Relaxed surfaces of V2C5Al5 (P63/mmc)

Miller indices refer to the conventional cell with roughly a = 3.3 Å, c = 27.0 Å. A slab's termination, or an adsorbate's site, needn't be the most stable one. Unless it was free, the lattice is the bulk crystal's, which may come from another functional.

A (0001) slab (20 Al, 20 C and 8 V atoms), relaxed in r2SCAN with the first 28 atoms held:
48
Lattice="3.2933 0 0 0 5.7922 0 0 0 39.9887" pbc="T T F"
C 1.647 1.034 13.196
Al 0 2.012 13.196
C 0 3.931 13.196
Al 1.647 4.908 13.196
Al 1.647 1.023 15.207
Al 0 3.919 15.207
C 0 2.006 15.886
C 1.647 4.902 15.886
V 0 0.032 17.174
V 1.647 2.929 17.174
C 1.647 0.963 18.687
C 0 3.859 18.687
Al 0 1.943 19.111
Al 1.647 4.84 19.111
Al 1.647 0.953 20.877
Al 0 3.849 20.877
C 0 1.934 21.302
C 1.647 4.83 21.302
V 1.647 2.864 22.815
V 0 5.76 22.815
C 1.647 0.89 24.103
C 0 3.786 24.103
Al 0 1.873 24.782
Al 1.647 4.769 24.782
Al 1.647 0.884 26.793
C 0 1.862 26.793
Al 0 3.78 26.793
C 1.647 4.758 26.793
Al 0 1.93 7.268
Al 1.647 4.826 7.268
C 1.647 0.952 7.718
C 0 3.848 7.718
V 0 0.029 9.223
V 1.647 2.926 9.223
C 0 2.005 10.508
C 1.647 4.901 10.508
Al 1.647 1.023 11.183
Al 0 3.919 11.183
Al 0 1.873 28.806
Al 1.647 4.769 28.806
C 1.647 0.891 29.48
C 0 3.787 29.48
V 1.647 2.867 30.765
V 0 5.763 30.765
C 0 1.945 32.271
C 1.647 4.841 32.271
Al 1.647 0.966 32.721
Al 0 3.862 32.721
